Relaxed structures from a DFT study of As on N's site at the threading mixed (a+c) dislocation in GaN (P63mc)

They can include metastable forms and reference structures, such as a clean host or a free molecule. Learned potentials proposed many of the starting structures, and made any amorphous part.

The defect in the dipole's cell (AsGa336N335), relaxed in r2SCAN:
672
Lattice="19.2073 -19.3712 2.4399 18.9034 19.3712 -3.2153 0 0 10.3674" pbc="T T T"
N 16.951 11.999 -1.87
N 21.708 9.217 -1.773
N 20.168 11.986 -1.758
N 23.336 11.995 -1.792
N 15.476 14.852 -1.821
N 18.726 14.77 -1.662
Ga 13.677 10.167 -1.553
N 21.921 14.762 -1.637
Ga 28.066 7.432 -1.5
N 17.452 17.575 -1.45
Ga 26.452 10.161 -1.369
N 20.63 17.535 -1.435
Ga 16.891 10.122 -1.277
Ga 15.336 12.951 -1.323
Ga 24.917 7.423 -1.192
Ga 23.3 10.158 -1.176
Ga 24.938 12.916 -1.184
Ga 26.623 4.702 -1.128
Ga 18.544 7.354 -1.139
Ga 21.755 7.39 -1.082
Ga 20.114 10.135 -1.148
Ga 18.573 12.9 -1.131
Ga 21.775 12.907 -1.089
Ga 17.155 15.701 -1.006
Ga 20.325 4.616 -0.909
Ga 23.498 4.648 -0.935
Ga 20.36 15.671 -0.94
Ga 28.586 2.111 -0.792
Ga 32.186 1.266 -0.707
Ga 25.448 1.907 -0.691
Ga 19.087 18.452 -0.716
Ga 35.338 0.965 -0.646
Ga 19.136 1.825 -0.619
Ga 22.293 1.866 -0.627
N 32.639 4.716 -0.374
Ga 21.057 -0.928 -0.289
Ga 24.216 -0.894 -0.316
Ga 27.357 -0.813 -0.342
N 7.086 4.64 -0.279
Ga 34.253 3.794 -0.153
Ga 12.849 0.538 -0.121
N 10.356 4.575 -0.109
N 8.864 7.394 -0.061
Ga 26.211 -3.64 0.026
Ga 9.882 0.841 0.034
Ga 3.571 0.917 0.05
Ga 6.734 0.911 0.04
N 31.314 -4.388 0.112
N 10.525 10.204 0.099
Ga 29.485 -3.563 0.233
N 12.119 7.324 0.221
Ga 16.796 -3.794 0.322
Ga 5.452 3.694 0.264
Ga 8.658 3.663 0.334
As 29.722 4.584 0.328
N 13.718 4.407 0.408
N 27.986 7.481 0.446
N 13.721 10.181 0.419
Ga 7.214 6.467 0.456
Ga 11.928 3.573 0.562
Ga 10.43 6.412 0.642
N 15.325 7.286 0.592
N 26.397 10.193 0.574
N 15.372 12.972 0.644
Ga 31.274 -6.29 0.721
N 12.202 -4.765 0.728
N 16.914 10.126 0.689
Ga 15.403 -6.577 0.838
N 26.514 4.657 0.828
N 18.559 7.335 0.824
N 24.895 7.412 0.753
N 20.112 10.137 0.809
N 23.277 10.166 0.774
N 18.571 12.918 0.828
N 24.89 12.95 0.765
N 10.643 -7.43 0.888
N 17.116 4.508 0.929
N 21.754 7.378 0.873
Ga 12.082 9.204 0.866
N 21.749 12.928 0.864
N 33.48 -1.632 0.981
Ga 31.607 3.544 0.968
N 23.472 4.624 1.015
Ga 13.672 6.289 1.02
Ga 29.667 6.762 0.969
N 17.133 15.727 0.954
N 20.324 15.703 1.016
Ga 13.853 -9.257 1.078
N 20.339 4.585 1.051
Ga 28.01 9.293 1.063
Ga 13.694 12.055 1.068
N 7.55 -7.386 1.239
Ga 13.845 -4.06 1.188
Ga 33.119 -3.538 1.226
N 32.115 1.593 1.23
N 28.538 1.86 1.185
Ga 15.275 9.176 1.188
N 19.047 18.492 1.236
Ga 12.277 -6.579 1.338
N 9.223 -4.663 1.268
N 35.333 1.035 1.322
N 19.16 1.783 1.34
N 22.314 1.832 1.332
N 25.458 1.855 1.274
Ga 26.51 6.512 1.316
Ga 24.879 9.246 1.346
Ga 16.932 11.984 1.346
N 30.311 -0.581 1.393
N 16.006 1.639 1.356
Ga 16.947 6.402 1.406
Ga 18.507 9.202 1.404
Ga 23.339 11.992 1.441
Ga 15.448 14.802 1.391
Ga 10.696 -9.235 1.508
N 6.158 -4.606 1.496
Ga 27.98 3.653 1.547
Ga 23.365 6.482 1.524
Ga 21.714 9.227 1.457
Ga 20.156 11.978 1.468
N 11.201 -1.983 1.567
N 24.242 -0.94 1.642
N 27.364 -0.931 1.614
Ga 15.593 3.512 1.586
Ga 20.183 6.454 1.551
Ga 18.703 14.744 1.559
Ga 21.903 14.745 1.592
N 8.057 -1.848 1.684
N 14.766 -1.361 1.708
N 17.906 -1.054 1.727
N 21.082 -0.968 1.668
Ga 35.149 -0.85 1.738
Ga 18.793 3.654 1.748
Ga 25.055 3.718 1.687
Ga 9.163 -6.502 1.782
N 4.896 -1.832 1.758
N 12.831 0.568 1.808
Ga 21.961 3.697 1.776
N 34.145 3.886 1.814
Ga 17.438 17.532 1.776
Ga 20.605 17.511 1.793
Ga 10.829 -3.821 1.851
Ga 32.093 -0.665 1.886
N 19.878 -3.75 2.025
N 23.034 -3.721 1.95
N 26.236 -3.71 1.989
N 3.593 0.942 2.005
N 6.757 0.939 1.995
N 9.897 0.882 1.985
Ga 27.066 0.929 2.011
Ga 30.216 1.313 2.007
N 23.082 -14.725 2.123
Ga 7.765 -3.707 2.135
Ga 17.664 0.832 2.108
Ga 20.793 0.906 2.084
Ga 23.937 0.934 2.055
Ga 33.861 2.039 2.14
N 19.928 -14.719 2.189
N 21.626 -6.49 2.193
N 24.816 -6.475 2.174
N 29.513 -3.584 2.182
N 5.474 3.718 2.222
N 21.638 -11.98 2.271
N 24.833 -11.971 2.254
N 23.272 -9.231 2.263
N 26.49 -9.204 2.322
N 28.058 -6.412 2.324
N 16.777 -3.874 2.258
Ga 4.629 -3.692 2.253
Ga 14.651 0.578 2.254
N 8.688 3.698 2.296
N 16.852 -14.644 2.374
N 18.486 -11.961 2.434
N 20.1 -9.244 2.362
N 18.478 -6.535 2.377
Ga 19.555 -1.885 2.445
Ga 22.711 -1.851 2.39
Ga 25.863 -1.839 2.39
Ga 29.033 -1.709 2.357
Ga 12.882 -1.406 2.411
Ga 9.706 -1.003 2.388
N 7.236 6.487 2.416
Ga 19.612 -18.456 2.52
Ga 16.394 -2.029 2.536
Ga 3.348 -0.924 2.487
Ga 6.521 -0.931 2.452
N 11.961 3.596 2.52
N 16.942 -9.251 2.625
N 10.466 6.429 2.608
Ga 21.493 -15.686 2.724
N 31.341 -6.295 2.7
Ga 21.492 -4.627 2.695
Ga 24.662 -4.605 2.674
Ga 11.563 1.698 2.718
Ga 2.045 1.847 2.732
Ga 5.213 1.85 2.711
Ga 8.385 1.817 2.727
Ga 18.375 -15.679 2.836
N 15.336 -11.94 2.771
Ga 23.236 -7.38 2.848
N 15.35 -6.54 2.776
Ga 27.925 -4.515 2.798
N 31.162 3.75 2.849
N 12.118 9.197 2.839
Ga 20.07 -12.917 2.942
Ga 23.228 -12.909 2.854
Ga 21.699 -10.155 2.941
Ga 24.877 -10.13 2.914
Ga 26.442 -7.336 2.903
Ga 18.39 -4.681 2.863
Ga 7.103 4.613 2.944
Ga 32.695 4.812 2.948
N 29.547 6.607 2.892
Ga 28.086 -10.116 3.038
N 13.81 -9.205 3.014
Ga 20.091 -7.409 2.955
N 13.726 -3.769 3.005
N 13.733 6.298 2.998
N 27.961 9.267 3.004
N 13.717 12.066 3.042
Ga 18.557 -10.157 3.121
Ga 29.679 -7.278 3.138
Ga 10.361 4.531 3.103
Ga 16.948 -12.874 3.182
N 12.243 -11.83 3.197
Ga 16.971 -7.435 3.239
N 33.112 -3.524 3.181
Ga 8.852 7.378 3.156
N 15.306 9.173 3.16
N 12.216 -6.517 3.277
Ga 15.322 -4.705 3.333
N 26.444 6.488 3.259
N 24.849 9.235 3.293
Ga 10.49 10.192 3.311
N 16.953 11.995 3.313
N 10.64 -9.195 3.449
Ga 31.362 -4.432 3.352
N 28.065 3.714 3.432
N 16.974 6.382 3.372
Ga 12.079 7.299 3.431
N 18.521 9.197 3.365
N 21.707 9.216 3.41
N 20.169 11.985 3.425
N 23.336 11.996 3.392
N 15.478 14.84 3.362
Ga 15.415 -10.145 3.452
N 15.532 3.522 3.525
Ga 29.674 4.766 3.481
N 20.174 6.429 3.509
N 23.332 6.448 3.476
N 18.729 14.766 3.521
N 21.922 14.762 3.546
Ga 13.807 -12.869 3.577
N 25.039 3.67 3.632
Ga 13.754 4.418 3.644
Ga 13.677 10.165 3.631
Ga 13.851 -7.419 3.676
N 9.101 -6.457 3.725
N 35.119 -0.813 3.685
N 18.756 3.622 3.706
N 21.927 3.653 3.729
Ga 28.02 7.478 3.693
N 20.633 17.533 3.749
N 17.459 17.564 3.733
N 10.733 -3.735 3.787
N 32.098 -0.552 3.783
Ga 15.292 7.292 3.803
Ga 26.445 10.175 3.819
Ga 12.297 -10.061 3.874
N 30.234 1.271 3.933
Ga 16.892 10.119 3.907
Ga 15.338 12.946 3.86
Ga 12.35 -4.718 3.974
N 20.742 0.858 4.037
N 23.886 0.885 4.009
N 27.046 0.934 3.96
Ga 18.543 7.353 4.045
Ga 24.908 7.426 3.988
Ga 20.113 10.134 4.036
Ga 23.297 10.16 4.007
Ga 24.935 12.92 4.001
Ga 10.709 -7.405 4.132
N 7.697 -3.657 4.081
N 17.616 0.79 4.057
N 33.84 2.094 4.075
Ga 17.074 4.557 4.143
Ga 26.574 4.727 4.071
Ga 21.753 7.39 4.102
Ga 18.574 12.897 4.053
Ga 21.774 12.907 4.094
N 4.577 -3.652 4.204
Ga 33.479 -1.716 4.211
N 14.614 0.551 4.187
Ga 17.156 15.694 4.176
Ga 20.36 15.67 4.243
N 22.661 -1.9 4.344
N 25.822 -1.873 4.342
N 28.967 -1.789 4.308
N 12.825 -1.326 4.347
N 9.646 -0.95 4.347
Ga 20.321 4.616 4.277
Ga 23.488 4.648 4.256
N 19.504 -1.938 4.399
N 3.298 -0.883 4.441
N 6.463 -0.884 4.407
Ga 28.563 2.044 4.391
N 19.625 -18.421 4.477
Ga 7.572 -7.38 4.479
Ga 9.252 -4.687 4.512
N 16.39 -2.108 4.487
Ga 35.337 0.977 4.55
Ga 32.158 1.308 4.525
Ga 25.435 1.904 4.5
Ga 19.088 18.449 4.465
N 21.443 -4.666 4.646
N 24.638 -4.633 4.633
Ga 15.984 1.714 4.579
Ga 19.134 1.825 4.566
Ga 22.288 1.864 4.56
N 21.501 -15.662 4.677
Ga 6.15 -4.621 4.731
Ga 30.307 -0.543 4.697
N 11.5 1.783 4.676
N 1.999 1.887 4.684
N 5.17 1.89 4.666
N 8.345 1.866 4.683
N 18.351 -15.641 4.787
N 23.237 -12.893 4.808
N 23.219 -7.393 4.802
N 18.316 -4.734 4.807
N 27.917 -4.561 4.768
Ga 11.148 -2.07 4.8
N 20.062 -12.9 4.891
N 21.686 -10.152 4.891
N 24.883 -10.126 4.871
N 20.048 -7.427 4.902
N 26.447 -7.35 4.866
Ga 8.026 -1.882 4.911
Ga 14.736 -1.281 4.946
Ga 17.884 -0.993 4.949
Ga 21.056 -0.928 4.895
Ga 24.213 -0.899 4.869
Ga 27.349 -0.835 4.858
N 7.084 4.641 4.905
N 32.685 4.896 4.86
N 28.111 -10.115 5.003
Ga 4.867 -1.854 4.987
N 16.92 -12.849 5.124
N 18.524 -10.154 5.066
N 29.716 -7.293 5.112
Ga 12.849 0.538 5.062
Ga 34.203 3.797 5.077
N 10.356 4.575 5.074
N 8.864 7.395 5.122
Ga 18.091 -17.5 5.24
N 16.907 -7.455 5.181
Ga 23.01 -3.684 5.178
Ga 26.209 -3.65 5.214
Ga 9.882 0.841 5.218
Ga 3.57 0.918 5.233
Ga 6.733 0.911 5.224
N 15.204 -4.798 5.27
N 31.313 -4.397 5.298
Ga 19.864 -3.709 5.258
N 10.524 10.206 5.283
Ga 19.962 -14.753 5.426
Ga 23.112 -14.752 5.354
N 15.368 -10.129 5.392
Ga 21.626 -6.464 5.426
Ga 24.8 -6.442 5.403
Ga 29.487 -3.569 5.425
Ga 5.45 3.694 5.448
N 29.531 4.845 5.439
N 12.119 7.324 5.405
N 13.772 -12.779 5.523
Ga 21.666 -11.991 5.505
Ga 24.842 -11.98 5.48
Ga 23.278 -9.22 5.494
Ga 26.475 -9.198 5.545
Ga 28.021 -6.389 5.544
Ga 16.797 -3.792 5.506
Ga 8.657 3.663 5.517
Ga 16.867 -14.694 5.627
Ga 20.126 -9.236 5.6
N 13.77 -7.457 5.616
Ga 18.502 -6.502 5.617
N 13.717 4.409 5.591
Ga 7.214 6.468 5.639
N 27.958 7.498 5.622
N 13.72 10.182 5.603
Ga 18.536 -11.979 5.674
Ga 11.927 3.574 5.745
Ga 31.213 4.136 5.737
N 12.209 -10.104 5.816
Ga 10.429 6.412 5.826
N 15.325 7.286 5.776
N 26.4 10.194 5.764
N 15.373 12.969 5.828
Ga 16.995 -9.25 5.864
Ga 31.274 -6.294 5.906
N 12.203 -4.76 5.912
N 24.885 7.423 5.935
N 16.914 10.125 5.873
N 24.89 12.951 5.949
Ga 15.414 -11.938 5.989
Ga 15.405 -6.573 6.022
N 26.552 4.71 5.995
Ga 29.608 6.653 6.029
N 18.56 7.334 6.008
Ga 12.082 9.205 6.05
N 20.112 10.136 5.993
N 23.274 10.17 5.957
N 18.572 12.916 6.012
N 21.748 12.929 6.048
N 10.642 -7.421 6.072
N 17.121 4.507 6.114
N 21.754 7.377 6.056
N 17.134 15.722 6.137
N 33.485 -1.665 6.163
N 20.351 4.584 6.236
N 23.507 4.624 6.205
Ga 13.672 6.289 6.204
N 20.324 15.702 6.199
Ga 13.854 -9.246 6.264
N 28.643 2.002 6.321
Ga 28.015 9.291 6.259
Ga 13.693 12.057 6.252
N 7.546 -7.377 6.422
Ga 13.846 -4.054 6.372
Ga 33.125 -3.541 6.414
Ga 15.275 9.176 6.372
N 19.045 18.489 6.419
Ga 12.297 -11.892 6.479
Ga 12.276 -6.572 6.521
N 9.223 -4.659 6.452
N 35.373 1.015 6.502
N 32.251 1.305 6.472
N 16.009 1.638 6.54
N 19.165 1.782 6.524
N 22.327 1.834 6.516
N 25.489 1.876 6.454
Ga 28.157 3.835 6.515
Ga 26.499 6.547 6.513
Ga 24.876 9.254 6.529
Ga 16.932 11.982 6.53
N 30.293 -0.548 6.606
Ga 16.948 6.402 6.59
Ga 18.507 9.201 6.588
Ga 21.714 9.227 6.641
Ga 23.338 11.994 6.626
Ga 15.45 14.797 6.573
Ga 10.69 -9.225 6.687
N 6.157 -4.603 6.679
Ga 20.185 6.454 6.736
Ga 23.366 6.483 6.709
Ga 20.156 11.977 6.652
Ga 18.704 14.742 6.742
N 11.201 -1.981 6.75
N 24.244 -0.927 6.822
N 27.372 -0.858 6.803
Ga 15.6 3.511 6.773
Ga 21.903 14.746 6.776
N 4.896 -1.831 6.942
N 8.058 -1.847 6.868
N 14.765 -1.363 6.892
N 17.907 -1.054 6.911
N 21.084 -0.965 6.852
Ga 35.148 -0.864 6.912
Ga 18.802 3.654 6.932
Ga 25.122 3.735 6.876
Ga 9.161 -6.497 6.966
Ga 10.828 -3.818 7.035
Ga 32.109 -0.585 7.033
N 12.832 0.569 6.991
Ga 21.985 3.699 6.958
N 34.176 3.845 7.007
Ga 17.435 17.528 6.956
Ga 20.605 17.51 6.976
N 23.037 -3.714 7.134
N 18.047 -17.456 7.191
N 19.88 -3.747 7.209
N 26.244 -3.68 7.174
N 3.597 0.941 7.188
N 6.759 0.94 7.178
N 9.898 0.883 7.169
Ga 23.965 0.949 7.235
Ga 27.158 1.039 7.175
Ga 30.379 1.538 7.18
N 23.078 -14.725 7.307
Ga 7.764 -3.705 7.319
Ga 17.668 0.832 7.292
Ga 20.802 0.91 7.268
Ga 33.86 1.998 7.281
N 19.916 -14.718 7.374
N 24.833 -11.97 7.438
N 23.274 -9.227 7.448
N 21.629 -6.487 7.377
N 24.82 -6.464 7.359
N 16.777 -3.875 7.442
Ga 4.628 -3.69 7.437
N 29.514 -3.573 7.373
Ga 14.653 0.578 7.437
N 5.476 3.719 7.405
N 21.638 -11.979 7.455
N 20.102 -9.242 7.546
N 26.49 -9.201 7.506
N 28.058 -6.406 7.509
Ga 29.046 -1.675 7.526
N 8.689 3.699 7.48
N 31.107 3.691 7.536
N 16.811 -14.647 7.567
N 18.489 -11.959 7.618
N 18.483 -6.529 7.56
Ga 19.557 -1.882 7.628
Ga 22.717 -1.842 7.573
Ga 25.879 -1.795 7.566
Ga 12.881 -1.403 7.595
Ga 9.706 -1.002 7.572
Ga 6.521 -0.93 7.635
N 7.236 6.487 7.599
Ga 19.61 -18.452 7.704
Ga 16.395 -2.03 7.72
Ga 3.348 -0.924 7.67
N 11.962 3.597 7.704
N 16.954 -9.235 7.806
N 10.466 6.43 7.792
Ga 21.486 -15.684 7.907
N 15.364 -11.894 7.936
N 31.34 -6.293 7.884
Ga 21.495 -4.623 7.878
Ga 24.67 -4.589 7.855
Ga 11.564 1.699 7.902
Ga 2.05 1.846 7.915
Ga 8.386 1.818 7.911
Ga 5.215 1.85 7.895
Ga 18.355 -15.673 8.018
Ga 23.228 -12.908 8.038
Ga 23.239 -7.374 8.032
N 15.348 -6.544 7.96
Ga 18.393 -4.677 8.047
Ga 27.927 -4.504 7.98
N 29.559 6.564 7.953
N 12.118 9.199 8.022
Ga 20.07 -12.916 8.127
Ga 21.701 -10.153 8.125
Ga 24.877 -10.128 8.098
Ga 20.093 -7.407 8.138
Ga 26.443 -7.332 8.087
Ga 7.104 4.613 8.127
Ga 32.675 4.64 8.058
Ga 28.086 -10.115 8.221
N 13.8 -9.216 8.203
N 13.727 -3.77 8.191
N 13.734 6.299 8.182
N 27.975 9.24 8.2
N 13.717 12.07 8.226
Ga 18.56 -10.155 8.305
Ga 29.678 -7.275 8.322
Ga 10.361 4.531 8.287
Ga 8.853 7.379 8.339
N 15.306 9.175 8.344
Ga 16.948 -12.87 8.361
N 12.238 -11.858 8.407
Ga 16.976 -7.424 8.424
N 33.116 -3.533 8.372
N 28.062 3.732 8.447
Ga 29.751 4.707 8.432
N 12.215 -6.516 8.461
Ga 15.321 -4.708 8.517
Ga 31.354 -4.423 8.527
N 26.454 6.487 8.459
N 18.521 9.198 8.549
N 24.851 9.232 8.476
Ga 10.49 10.194 8.495
Ga 15.431 -10.115 8.639
N 10.634 -9.194 8.629
N 16.975 6.382 8.556
Ga 12.08 7.299 8.615
N 15.534 3.521 8.71
N 20.175 6.43 8.693
N 23.336 6.45 8.66
Ga 13.876 -12.734 8.835
N 25.055 3.677 8.819
Ga 13.755 4.418 8.827
Ga 13.846 -7.424 8.86
N 9.101 -6.456 8.909
N 35.112 -0.828 8.865
N 18.758 3.622 8.89
N 21.933 3.654 8.911
N 10.733 -3.734 8.971
N 32.084 -0.575 8.978
Ga 15.293 7.293 8.986
Ga 12.274 -10.073 9.067
N 27.078 0.977 9.132
N 30.262 1.331 9.111
Ga 12.35 -4.719 9.158
N 17.618 0.79 9.241
N 20.745 0.859 9.22
N 23.895 0.89 9.19
N 33.855 2.072 9.236
Ga 10.707 -7.405 9.316
N 7.698 -3.656 9.265
Ga 17.076 4.558 9.327
N 4.577 -3.651 9.388
Ga 33.468 -1.732 9.373
N 14.615 0.55 9.37
N 22.663 -1.896 9.527
N 25.828 -1.854 9.52
N 28.965 -1.772 9.485
N 12.825 -1.326 9.53
N 9.646 -0.95 9.531
N 19.504 -1.939 9.582
N 3.297 -0.884 9.625
N 6.462 -0.884 9.591
N 19.637 -18.424 9.66
Ga 7.573 -7.378 9.664
Ga 9.253 -4.686 9.696
N 16.391 -2.109 9.671
N 21.444 -4.665 9.83
N 24.641 -4.625 9.814
Ga 30.308 -0.521 9.818
Ga 15.985 1.713 9.763
N 5.17 1.89 9.85
N 21.506 -15.662 9.86
Ga 6.151 -4.62 9.915
N 27.917 -4.555 9.95
N 11.5 1.784 9.86
N 2.001 1.886 9.869
N 8.346 1.866 9.867
N 18.363 -15.646 9.966
N 23.237 -12.892 9.992
N 23.219 -7.39 9.986
N 26.448 -7.347 10.05
N 18.315 -4.738 9.991
Ga 11.149 -2.07 9.984
N 20.061 -12.901 10.076
N 21.686 -10.151 10.075
N 24.883 -10.124 10.055
N 20.047 -7.428 10.086
Ga 8.026 -1.882 10.095
Ga 14.736 -1.282 10.13
Ga 17.885 -0.994 10.133
N 18.521 -10.158 10.25
N 28.111 -10.114 10.187
Ga 4.867 -1.854 10.171
N 16.913 -12.858 10.303
N 29.716 -7.289 10.295
Ga 18.101 -17.507 10.422
N 16.903 -7.465 10.367
Ga 19.864 -3.71 10.442
Ga 23.01 -3.682 10.361
Ga 23.114 -14.752 10.537
N 15.204 -4.803 10.454
Ga 19.967 -14.755 10.608
N 15.361 -10.16 10.581
Ga 21.625 -6.463 10.609
Ga 24.8 -6.437 10.585
Ga 21.665 -11.991 10.689
Ga 24.842 -11.979 10.664
Ga 23.277 -9.218 10.677
Ga 26.475 -9.196 10.728
Ga 28.021 -6.385 10.727
Ga 16.879 -14.705 10.802
N 13.767 -12.858 10.76
Ga 20.123 -9.238 10.783
N 13.771 -7.465 10.798
Ga 18.499 -6.508 10.802
Ga 18.529 -11.984 10.856
N 12.212 -10.118 11.001
Ga 16.988 -9.264 11.051
Ga 15.405 -11.975 11.205
Ga 12.277 -11.922 11.633
N 18.051 -17.462 12.378
